Relaxed structures: F-43m CdS(110) on Fm-3m KI(110)

3 cells of CdS(110) on 2 of KI(110), with [1-1-2] along [001]; the film is strained by −2.3% and −2.3% in the plane and +2.6% along its normal. The learned potential PET-MAD placed the film on the substrate, for up to three pairs of terminations. DFT then relaxed up to 6 Å on each side of the interface, with the rest of the substrate held and the rest of the film rigid, and the same atoms of each slab alone.

The interface (33 Cd, 16 I, 16 K and 33 S atoms), relaxed in r2SCAN+rVV10:
98
Lattice="0 7.0129 0 -9.9177 0 0 0 0 56" pbc="T T F"
I -7.434 0 7.268
I -2.475 0 7.268
K -7.438 3.503 7.381
K -2.479 3.503 7.381
K -9.914 0.001 9.69
K -4.955 0.001 9.69
I -4.959 3.508 9.732
I 0 3.508 9.732
I -7.438 0 12.208
I -2.479 0 12.208
K -7.438 3.506 12.208
K -2.479 3.506 12.208
K -4.959 0 14.688
K 0 0 14.688
I -4.959 3.506 14.688
I 0 3.506 14.688
I -7.438 0 17.167
I -2.479 0 17.167
K -7.438 3.506 17.167
K -2.479 3.506 17.167
K -4.959 0 19.646
K 0 0 19.646
I -4.959 3.506 19.646
I 0 3.506 19.646
I -2.487 0.056 21.993
K -2.494 3.58 22.063
I -7.44 7.011 22.145
K -7.374 3.53 22.31
K -4.877 0.688 24.389
I -0.163 2.877 24.389
K -0.144 6.46 24.503
I -4.56 4.205 24.773
S -7.443 3.004 27.192
S -4.27 0.577 27.312
S -1.016 5.435 27.25
Cd -9.888 3.199 27.438
Cd -3.5 5.207 27.395
Cd -6.607 0.862 28.003
Cd -3.421 1.683 29.391
S -0.917 1.863 29.373
Cd -6.824 4.02 29.384
Cd -0.32 6.426 29.417
S -4.301 4.053 29.461
S -7.693 6.378 29.593
S -4.266 0.604 31.541
Cd -6.779 0.564 31.629
S -7.596 2.941 31.561
Cd -0.2 2.891 31.57
Cd -3.524 5.205 31.559
S -1.006 5.286 31.569
Cd -3.518 1.71 33.689
S -0.999 1.765 33.688
Cd -6.823 4.047 33.689
S -4.305 4.103 33.688
S -7.611 6.441 33.688
Cd -0.212 6.385 33.689
Cd -6.823 0.541 35.815
S -4.305 0.597 35.815
S -7.611 2.934 35.815
Cd -0.212 2.879 35.815
Cd -3.518 5.216 35.815
S -0.999 5.272 35.815
Cd -3.518 1.71 37.942
S -0.999 1.765 37.942
Cd -6.823 4.047 37.942
S -4.305 4.103 37.942
S -7.611 6.441 37.942
Cd -0.212 6.385 37.942
Cd -6.823 0.541 40.069
S -4.305 0.597 40.068
S -7.611 2.934 40.068
Cd -0.212 2.879 40.069
Cd -3.518 5.216 40.069
S -0.999 5.272 40.068
Cd -3.518 1.71 42.196
S -0.999 1.765 42.195
Cd -6.823 4.047 42.196
S -4.305 4.103 42.195
S -7.611 6.441 42.195
Cd -0.212 6.385 42.196
Cd -6.792 0.58 44.263
Cd -0.18 2.918 44.263
Cd -3.486 5.255 44.263
S -4.274 0.635 44.357
S -7.58 2.973 44.357
S -0.969 5.311 44.357
S -0.995 1.775 46.366
S -4.301 4.112 46.366
S -7.607 6.45 46.366
Cd -3.511 1.725 46.558
Cd -6.817 4.063 46.558
Cd -0.205 6.401 46.558
Cd -6.567 0.899 48.061
Cd -9.873 3.236 48.061
Cd -3.261 5.574 48.061
S -4.222 0.71 48.731
S -7.527 3.048 48.731
S -0.916 5.386 48.731

The strained slab of F-43m CdS(110) alone (33 Cd and 33 S atoms), relaxed in r2SCAN+rVV10:
66
Lattice="0 7.0129 0 -9.9177 0 0 0 0 35.84" pbc="T T F"
S -4.221 0.71 7.13
S -7.528 3.047 7.131
S -0.916 5.385 7.131
Cd -6.568 0.898 7.802
Cd -9.874 3.236 7.801
Cd -3.263 5.573 7.801
Cd -3.512 1.724 9.304
Cd -6.817 4.062 9.304
Cd -0.206 6.4 9.304
S -0.996 1.774 9.495
S -4.301 4.112 9.496
S -7.608 6.45 9.496
S -4.275 0.635 11.507
S -7.58 2.973 11.506
S -0.969 5.311 11.506
Cd -6.792 0.58 11.598
Cd -0.18 2.918 11.598
Cd -3.486 5.255 11.598
Cd -3.518 1.71 13.667
S -0.999 1.765 13.666
Cd -6.823 4.047 13.667
S -4.305 4.103 13.666
S -7.611 6.441 13.666
Cd -0.212 6.385 13.667
Cd -6.823 0.541 15.794
S -4.305 0.597 15.793
S -7.611 2.934 15.793
Cd -0.212 2.879 15.794
Cd -3.518 5.216 15.794
S -0.999 5.272 15.793
Cd -3.518 1.71 17.92
S -0.999 1.765 17.92
Cd -6.823 4.047 17.92
S -4.305 4.103 17.92
S -7.611 6.441 17.92
Cd -0.212 6.385 17.92
Cd -6.823 0.541 20.047
S -4.305 0.597 20.047
S -7.611 2.934 20.047
Cd -0.212 2.879 20.047
Cd -3.518 5.216 20.047
S -0.999 5.272 20.047
Cd -3.518 1.71 22.174
S -0.999 1.765 22.173
Cd -6.823 4.047 22.174
S -4.305 4.103 22.173
S -7.611 6.441 22.173
Cd -0.212 6.385 22.174
Cd -6.792 0.58 24.241
Cd -0.18 2.918 24.241
Cd -3.486 5.255 24.241
S -4.274 0.635 24.335
S -7.58 2.973 24.335
S -0.969 5.311 24.335
S -0.995 1.775 26.345
S -4.301 4.112 26.345
S -7.607 6.45 26.345
Cd -3.511 1.725 26.536
Cd -6.817 4.063 26.536
Cd -0.205 6.401 26.536
Cd -6.567 0.899 28.039
Cd -9.873 3.236 28.039
Cd -3.261 5.574 28.039
S -4.222 0.71 28.71
S -7.527 3.048 28.71
S -0.916 5.386 28.71
